Relaxed structures: Cmcm V2B3(010) on Pm-3m YB6(110)

8 cells of V2B3(010) on 3 of YB6(110), with [001] along [1-10]; the film is strained by +1.5% and −2.7% in the plane and +0.2% along its normal. The learned potential PET-MAD placed the film on the substrate, for up to three pairs of terminations. DFT then relaxed up to 6 Å on each side of the interface, with the rest of the substrate held and the rest of the film rigid, and the same atoms of each slab alone.

The interface (168 B, 64 V and 12 Y atoms), relaxed in r2SCAN+rVV10:
244
Lattice="0 5.7783 0 -12.2576 0 0 0 0 43.2" pbc="T T F"
B -11.506 2.884 7.57
B -8.945 2.886 7.573
B -7.421 2.884 7.57
B -4.859 2.886 7.573
B -3.335 2.884 7.57
B -0.773 2.886 7.573
Y -8.186 0.011 7.832
Y -4.1 0.011 7.832
Y -0.014 0.011 7.832
B -10.226 1.973 8.112
B -6.14 1.973 8.112
B -2.054 1.973 8.112
B -10.226 3.799 8.114
B -6.14 3.799 8.114
B -2.054 3.799 8.114
B -10.223 0.888 9.373
B -6.137 0.888 9.373
B -2.051 0.888 9.373
B -10.224 4.886 9.372
B -6.138 4.886 9.372
B -2.052 4.886 9.372
Y -12.23 2.878 10.202
Y -8.144 2.878 10.202
Y -4.058 2.878 10.202
B -11.449 5.778 10.287
B -8.996 5.777 10.286
B -7.363 5.778 10.287
B -4.91 5.777 10.286
B -3.277 5.778 10.287
B -0.824 5.777 10.286
B -10.22 0.876 11.12
B -6.135 0.876 11.12
B -2.049 0.876 11.12
B -10.219 4.901 11.12
B -6.133 4.901 11.12
B -2.048 4.901 11.12
B -10.215 2.019 12.267
B -6.129 2.019 12.267
B -2.043 2.019 12.267
B -10.215 3.76 12.267
B -6.129 3.76 12.267
B -2.043 3.76 12.267
Y -8.185 5.777 12.946
Y -12.214 0.008 13.07
B -8.975 2.889 13.082
B -7.368 2.889 13.086
B -3.285 2.889 13.132
B -0.808 2.89 13.137
Y -4.097 5.777 13.054
B -11.424 2.889 13.177
B -4.924 2.889 13.181
B -10.148 2.014 14.014
B -6.2 2.012 14.027
B -2.051 2.031 13.984
B -2.052 3.749 13.983
B -10.148 3.764 14.014
B -6.2 3.765 14.027
B -2.05 0.865 15.1
B -2.05 4.915 15.099
B -10.105 0.873 15.203
B -6.235 0.88 15.237
B -10.104 4.905 15.203
B -6.235 4.898 15.237
B -11.446 0 15.837
Y -8.198 2.888 15.797
B -4.892 0 15.867
B -3.265 0 15.927
B -0.81 0 15.881
Y -4.084 2.889 16.148
Y -0.093 2.889 16.078
B -9.003 0 16.301
B -7.34 0 16.335
B -2.008 0.868 16.835
B -2.008 4.911 16.835
B -10.453 0.886 16.927
B -10.452 4.892 16.927
B -5.893 0.897 16.968
B -5.893 4.881 16.968
B -10.979 1.894 18.137
B -1.952 1.973 18.068
B -1.952 3.805 18.067
B -10.979 3.884 18.136
B -5.043 1.563 18.238
B -5.043 4.216 18.238
V -9.608 0.001 19.064
V -6.45 0 19.116
V -3.467 0.001 19.092
V -0.404 0.001 19.103
V -6.529 2.89 19.228
V -3.562 2.89 19.226
V -0.34 2.89 19.243
V -9.502 2.89 19.306
B -11.08 1.45 19.835
B -8.035 1.431 19.796
B -1.925 1.47 19.796
B -11.08 4.33 19.835
B -8.035 4.349 19.796
B -1.925 4.309 19.796
B -5.016 1.439 19.905
B -5.016 4.341 19.906
B -11.114 0.001 20.711
B -8.044 0.001 20.716
B -1.923 0.001 20.682
B -4.983 0.001 20.779
B -11.069 2.89 20.81
B -8.008 2.89 20.791
B -5.038 2.89 20.82
B -1.933 2.89 20.789
V -9.564 1.434 21.635
V -6.527 1.432 21.649
V -3.459 1.443 21.624
V -0.382 1.441 21.616
V -9.564 4.345 21.635
V -6.527 4.347 21.649
V -3.459 4.337 21.624
V -0.382 4.339 21.616
B -11.112 0.001 22.466
B -8.049 0.001 22.48
B -4.98 0.001 22.498
B -1.918 0.001 22.451
B -11.11 2.89 22.502
B -8.047 2.89 22.5
B -4.986 2.89 22.512
B -1.916 2.89 22.492
B -11.112 1.438 23.36
B -8.05 1.441 23.367
B -4.983 1.443 23.372
B -1.917 1.438 23.355
B -11.112 4.341 23.36
B -8.05 4.339 23.367
B -4.983 4.337 23.372
B -1.917 4.341 23.355
V -9.58 0.001 24.221
V -6.515 0.001 24.221
V -3.451 0.001 24.221
V -0.386 0.001 24.221
V -9.58 2.89 24.221
V -6.515 2.89 24.221
V -3.451 2.89 24.221
V -0.386 2.89 24.221
B -11.112 1.445 25.089
B -8.048 1.445 25.089
B -4.984 1.445 25.089
B -1.919 1.445 25.089
B -11.112 4.334 25.089
B -8.048 4.334 25.089
B -4.984 4.334 25.089
B -1.919 4.334 25.089
B -11.113 0 26.039
B -8.049 0 26.039
B -4.984 0 26.039
B -1.92 0 26.039
B -11.113 2.889 26.039
B -8.049 2.889 26.039
B -4.984 2.889 26.039
B -1.92 2.889 26.039
V -9.58 1.445 26.69
V -6.516 1.445 26.69
V -3.451 1.445 26.69
V -0.387 1.445 26.69
V -9.58 4.334 26.69
V -6.516 4.334 26.69
V -3.451 4.334 26.69
V -0.387 4.334 26.69
V -11.114 0 28.347
V -8.049 0 28.347
V -4.985 0 28.347
V -1.92 0 28.347
V -11.114 2.889 28.347
V -8.049 2.889 28.347
V -4.985 2.889 28.347
V -1.92 2.889 28.347
B -9.582 1.444 28.998
B -6.517 1.444 28.998
B -3.453 1.444 28.998
B -0.388 1.444 28.998
B -9.582 4.333 28.998
B -6.517 4.333 28.998
B -3.453 4.333 28.998
B -0.388 4.333 28.998
B -9.58 0 29.948
B -6.516 0 29.948
B -3.452 0 29.948
B -0.387 0 29.948
B -9.58 2.889 29.948
B -6.516 2.889 29.948
B -3.452 2.889 29.948
B -0.387 2.889 29.948
V -11.113 1.445 30.815
V -8.048 1.445 30.815
V -4.984 1.445 30.815
V -1.919 1.445 30.815
V -11.113 4.334 30.815
V -8.048 4.334 30.815
V -4.984 4.334 30.815
V -1.919 4.334 30.815
B -9.58 0.001 31.671
B -6.516 0.001 31.671
B -3.452 0.001 31.671
B -0.387 0.001 31.671
B -9.58 2.89 31.671
B -6.516 2.89 31.671
B -3.452 2.89 31.671
B -0.387 2.89 31.671
B -9.581 1.446 32.543
B -6.516 1.446 32.543
B -3.452 1.446 32.543
B -0.387 1.446 32.543
B -9.581 4.335 32.543
B -6.516 4.335 32.543
B -3.452 4.335 32.543
B -0.387 4.335 32.543
V -11.112 0.001 33.357
V -8.047 0.001 33.357
V -4.983 0.001 33.357
V -1.919 0.001 33.357
V -11.112 2.89 33.357
V -8.047 2.89 33.357
V -4.983 2.89 33.357
V -1.919 2.89 33.357
B -9.582 1.445 34.271
B -6.518 1.445 34.271
B -3.453 1.445 34.271
B -0.389 1.445 34.271
B -9.582 4.334 34.271
B -6.518 4.334 34.271
B -3.453 4.334 34.271
B -0.389 4.334 34.271
B -9.584 2.888 35.26
B -6.519 2.888 35.26
B -3.455 2.888 35.26
B -0.391 2.888 35.26
B -9.584 5.777 35.26
B -6.519 5.777 35.26
B -3.455 5.777 35.26
B -0.391 5.777 35.26
V -11.117 1.445 35.75
V -8.052 1.445 35.75
V -4.988 1.445 35.75
V -1.923 1.445 35.75
V -11.117 4.334 35.75
V -8.052 4.334 35.75
V -4.988 4.334 35.75
V -1.923 4.334 35.75

The strained slab of Cmcm V2B3(010) alone (96 B and 64 V atoms), relaxed in r2SCAN+rVV10:
160
Lattice="0 5.7783 0 -12.2576 0 0 0 0 30.24" pbc="T T F"
V -9.601 0.003 6.839
V -6.537 0.003 6.839
V -3.472 0.003 6.839
V -0.408 0.003 6.839
V -9.601 2.892 6.839
V -6.537 2.892 6.839
V -3.472 2.892 6.839
V -0.408 2.892 6.839
B -11.133 1.448 7.389
B -8.069 1.448 7.389
B -5.005 1.448 7.389
B -1.94 1.448 7.389
B -11.133 4.337 7.389
B -8.069 4.337 7.389
B -5.005 4.337 7.389
B -1.94 4.337 7.389
B -11.133 0.003 8.339
B -8.069 0.003 8.339
B -5.005 0.003 8.339
B -1.94 0.003 8.339
B -11.133 2.892 8.339
B -8.069 2.892 8.339
B -5.005 2.892 8.339
B -1.94 2.892 8.339
V -9.601 1.448 9.253
V -6.537 1.448 9.253
V -3.473 1.448 9.253
V -0.408 1.448 9.253
V -9.601 4.337 9.253
V -6.537 4.337 9.253
V -3.473 4.337 9.253
V -0.408 4.337 9.253
B -11.133 0.003 10.087
B -8.069 0.003 10.087
B -5.005 0.003 10.087
B -1.94 0.003 10.087
B -11.133 2.892 10.087
B -8.069 2.892 10.087
B -5.005 2.892 10.087
B -1.94 2.892 10.087
B -11.133 1.448 10.963
B -8.069 1.448 10.963
B -5.005 1.448 10.963
B -1.94 1.448 10.963
B -11.133 4.337 10.963
B -8.069 4.337 10.963
B -5.005 4.337 10.963
B -1.94 4.337 10.963
V -9.601 0.003 11.821
V -6.537 0.003 11.821
V -3.472 0.003 11.821
V -0.408 0.003 11.821
V -9.601 2.892 11.821
V -6.537 2.892 11.821
V -3.472 2.892 11.821
V -0.408 2.892 11.821
B -11.134 1.447 12.688
B -8.069 1.447 12.688
B -5.005 1.447 12.688
B -1.941 1.447 12.688
B -11.134 4.337 12.688
B -8.069 4.337 12.688
B -5.005 4.337 12.688
B -1.941 4.337 12.688
B -11.135 0.002 13.638
B -8.07 0.002 13.638
B -5.006 0.002 13.638
B -1.941 0.002 13.638
B -11.135 2.891 13.638
B -8.07 2.891 13.638
B -5.006 2.891 13.638
B -1.941 2.891 13.638
V -9.602 1.447 14.289
V -6.537 1.447 14.289
V -3.473 1.447 14.289
V -0.409 1.447 14.289
V -9.602 4.336 14.289
V -6.537 4.336 14.289
V -3.473 4.336 14.289
V -0.409 4.336 14.289
V -11.135 0.002 15.946
V -8.071 0.002 15.946
V -5.006 0.002 15.946
V -1.942 0.002 15.946
V -11.135 2.891 15.946
V -8.071 2.891 15.946
V -5.006 2.891 15.946
V -1.942 2.891 15.946
B -9.603 1.447 16.597
B -6.539 1.447 16.597
B -3.474 1.447 16.597
B -0.41 1.447 16.597
B -9.603 4.336 16.597
B -6.539 4.336 16.597
B -3.474 4.336 16.597
B -0.41 4.336 16.597
B -9.602 0.003 17.547
B -6.537 0.003 17.547
B -3.473 0.003 17.547
B -0.409 0.003 17.547
B -9.602 2.892 17.547
B -6.537 2.892 17.547
B -3.473 2.892 17.547
B -0.409 2.892 17.547
V -11.134 1.448 18.414
V -8.07 1.448 18.414
V -5.005 1.448 18.414
V -1.941 1.448 18.414
V -11.134 4.337 18.414
V -8.07 4.337 18.414
V -5.005 4.337 18.414
V -1.941 4.337 18.414
B -9.602 0.003 19.27
B -6.537 0.003 19.27
B -3.473 0.003 19.27
B -0.409 0.003 19.27
B -9.602 2.893 19.27
B -6.537 2.893 19.27
B -3.473 2.893 19.27
B -0.409 2.893 19.27
B -9.602 1.448 20.142
B -6.538 1.448 20.142
B -3.473 1.448 20.142
B -0.409 1.448 20.142
B -9.602 4.337 20.142
B -6.538 4.337 20.142
B -3.473 4.337 20.142
B -0.409 4.337 20.142
V -11.133 0.003 20.956
V -8.069 0.003 20.956
V -5.005 0.003 20.956
V -1.94 0.003 20.956
V -11.133 2.893 20.956
V -8.069 2.893 20.956
V -5.005 2.893 20.956
V -1.94 2.893 20.956
B -9.604 1.447 21.87
B -6.539 1.447 21.87
B -3.475 1.447 21.87
B -0.41 1.447 21.87
B -9.604 4.337 21.87
B -6.539 4.337 21.87
B -3.475 4.337 21.87
B -0.41 4.337 21.87
B -9.605 0.001 22.859
B -6.541 0.001 22.859
B -3.476 0.001 22.859
B -0.412 0.001 22.859
B -9.605 2.89 22.859
B -6.541 2.89 22.859
B -3.476 2.89 22.859
B -0.412 2.89 22.859
V -11.138 1.447 23.349
V -8.074 1.447 23.349
V -5.009 1.447 23.349
V -1.945 1.447 23.349
V -11.138 4.336 23.349
V -8.074 4.336 23.349
V -5.009 4.336 23.349
V -1.945 4.336 23.349

The interface (168 B, 64 V and 12 Y atoms), relaxed in r2SCAN+rVV10:
244
Lattice="0 5.7783 0 -12.2576 0 0 0 0 43.2" pbc="T T F"
B -10.216 2.157 7.328
B -6.13 2.157 7.328
B -2.044 2.157 7.328
B -10.222 3.623 7.323
B -6.136 3.623 7.323
B -2.05 3.623 7.323
B -10.215 0.845 8.211
B -6.129 0.845 8.211
B -2.043 0.845 8.211
B -10.217 4.934 8.208
B -6.131 4.934 8.208
B -2.046 4.934 8.208
Y -8.182 2.901 8.92
Y -4.096 2.901 8.92
Y -0.011 2.901 8.92
B -11.44 5.777 9.125
B -8.99 5.778 9.124
B -7.354 5.777 9.125
B -4.904 5.778 9.124
B -3.269 5.777 9.125
B -0.818 5.778 9.124
B -10.215 0.859 9.992
B -6.129 0.859 9.992
B -2.044 0.859 9.992
B -10.214 4.916 9.993
B -6.128 4.916 9.993
B -2.042 4.916 9.993
B -10.214 2.021 11.13
B -6.129 2.021 11.13
B -2.043 2.021 11.13
B -10.214 3.756 11.133
B -6.129 3.756 11.133
B -2.043 3.756 11.133
Y -12.255 0.021 11.808
Y -8.169 0.021 11.808
Y -4.083 0.021 11.808
B -11.443 2.89 11.997
B -8.987 2.89 11.999
B -7.357 2.89 11.997
B -4.901 2.89 11.999
B -3.271 2.89 11.997
B -0.815 2.89 11.999
B -10.215 2.022 12.862
B -6.128 2.021 12.863
B -2.043 2.013 12.885
B -10.215 3.756 12.862
B -6.128 3.756 12.863
B -2.043 3.765 12.885
B -10.223 0.871 14.001
B -6.117 0.871 14.003
B -10.223 4.907 14.001
B -6.118 4.906 14.004
B -2.043 0.886 14.084
B -2.043 4.891 14.084
B -8.99 0 14.837
B -7.351 0 14.839
B -11.439 0 14.859
B -4.902 0 14.864
B -3.259 0 14.926
B -0.824 0 14.92
Y -12.208 2.889 14.857
Y -4.132 2.889 14.87
Y -8.168 2.89 14.986
B -10.216 0.921 15.748
B -10.216 4.857 15.748
B -6.127 0.923 15.752
B -6.127 4.856 15.752
B -2.038 0.899 15.862
B -2.038 4.88 15.862
B -10.2 1.997 17.07
B -6.141 1.998 17.076
B -10.2 3.782 17.07
B -6.141 3.781 17.076
Y -12.042 0 17.343
Y -8.169 0.002 17.304
Y -4.298 0.001 17.347
B -2.036 1.937 17.255
B -2.036 3.842 17.255
B -8.958 2.889 17.762
B -7.383 2.889 17.785
B -3.349 2.89 17.772
B -0.726 2.89 17.78
B -11.353 2.89 18.155
B -4.975 2.889 18.151
V -9.775 1.483 19.343
V -6.541 1.48 19.347
V -9.775 4.296 19.343
V -6.542 4.3 19.347
V -3.47 1.521 19.485
V -0.588 1.521 19.486
V -3.47 4.258 19.485
V -0.588 4.258 19.486
B -8.159 0 19.935
B -11.297 0 19.992
B -5.017 0 19.993
B -8.153 2.89 19.991
B -2.029 0 20.084
B -11.244 2.89 20.082
B -5.073 2.89 20.082
B -2.029 2.89 20.232
B -8.158 1.444 20.897
B -8.158 4.335 20.897
B -11.242 1.43 20.975
B -5.073 1.431 20.976
B -11.242 4.349 20.975
B -5.073 4.348 20.976
B -2.029 1.423 21.062
B -2.029 4.356 21.062
V -9.68 0 21.8
V -6.635 0 21.8
V -9.686 2.89 21.827
V -6.629 2.89 21.828
V -3.553 0 21.887
V -0.505 0 21.886
V -3.567 2.89 21.895
V -0.49 2.89 21.895
B -11.207 1.442 22.707
B -8.158 1.445 22.668
B -5.108 1.442 22.707
B -11.207 4.337 22.707
B -8.158 4.334 22.668
B -5.108 4.337 22.707
B -2.029 1.441 22.759
B -2.029 4.338 22.759
B -11.209 0 23.586
B -8.157 0 23.563
B -5.106 0 23.586
B -2.029 0 23.613
B -11.207 2.89 23.585
B -8.158 2.89 23.561
B -5.108 2.89 23.585
B -2.029 2.89 23.609
V -9.689 1.445 24.443
V -6.625 1.445 24.443
V -3.561 1.445 24.443
V -0.496 1.445 24.443
V -9.689 4.334 24.443
V -6.625 4.334 24.443
V -3.561 4.334 24.443
V -0.496 4.334 24.443
B -11.222 0 25.31
B -8.158 0 25.31
B -5.093 0 25.31
B -2.029 0 25.31
B -11.222 2.889 25.31
B -8.158 2.889 25.31
B -5.093 2.889 25.31
B -2.029 2.889 25.31
B -11.223 1.444 26.261
B -8.158 1.444 26.261
B -5.094 1.444 26.261
B -2.03 1.444 26.261
B -11.223 4.333 26.261
B -8.158 4.333 26.261
B -5.094 4.333 26.261
B -2.03 4.333 26.261
V -9.69 0 26.911
V -6.625 0 26.911
V -3.561 0 26.911
V -0.497 0 26.911
V -9.69 2.889 26.911
V -6.625 2.889 26.911
V -3.561 2.889 26.911
V -0.497 2.889 26.911
V -11.223 1.444 28.569
V -8.159 1.444 28.569
V -5.094 1.444 28.569
V -2.03 1.444 28.569
V -11.223 4.333 28.569
V -8.159 4.333 28.569
V -5.094 4.333 28.569
V -2.03 4.333 28.569
B -9.691 2.889 29.219
B -6.627 2.889 29.219
B -3.562 2.889 29.219
B -0.498 2.889 29.219
B -9.691 5.778 29.219
B -6.627 5.778 29.219
B -3.562 5.778 29.219
B -0.498 5.778 29.219
B -9.69 1.444 30.169
B -6.626 1.444 30.169
B -3.561 1.444 30.169
B -0.497 1.444 30.169
B -9.69 4.333 30.169
B -6.626 4.333 30.169
B -3.561 4.333 30.169
B -0.497 4.333 30.169
V -11.222 0 31.037
V -8.158 0 31.037
V -5.093 0 31.037
V -2.029 0 31.037
V -11.222 2.889 31.037
V -8.158 2.889 31.037
V -5.093 2.889 31.037
V -2.029 2.889 31.037
B -9.69 1.445 31.892
B -6.626 1.445 31.892
B -3.561 1.445 31.892
B -0.497 1.445 31.892
B -9.69 4.335 31.892
B -6.626 4.335 31.892
B -3.561 4.335 31.892
B -0.497 4.335 31.892
B -9.69 0.001 32.764
B -6.626 0.001 32.764
B -3.561 0.001 32.764
B -0.497 0.001 32.764
B -9.69 2.89 32.764
B -6.626 2.89 32.764
B -3.561 2.89 32.764
B -0.497 2.89 32.764
V -11.222 1.445 33.579
V -8.157 1.445 33.579
V -5.093 1.445 33.579
V -2.028 1.445 33.579
V -11.222 4.334 33.579
V -8.157 4.334 33.579
V -5.093 4.334 33.579
V -2.028 4.334 33.579
B -9.692 0 34.492
B -6.627 0 34.492
B -3.563 0 34.492
B -0.498 0 34.492
B -9.692 2.889 34.492
B -6.627 2.889 34.492
B -3.563 2.889 34.492
B -0.498 2.889 34.492
B -9.693 1.443 35.481
B -6.629 1.443 35.481
B -3.564 1.443 35.481
B -0.5 1.443 35.481
B -9.693 4.332 35.481
B -6.629 4.332 35.481
B -3.564 4.332 35.481
B -0.5 4.332 35.481
V -11.226 0 35.972
V -8.162 0 35.972
V -5.097 0 35.972
V -2.033 0 35.972
V -11.226 2.889 35.972
V -8.162 2.889 35.972
V -5.097 2.889 35.972
V -2.033 2.889 35.972
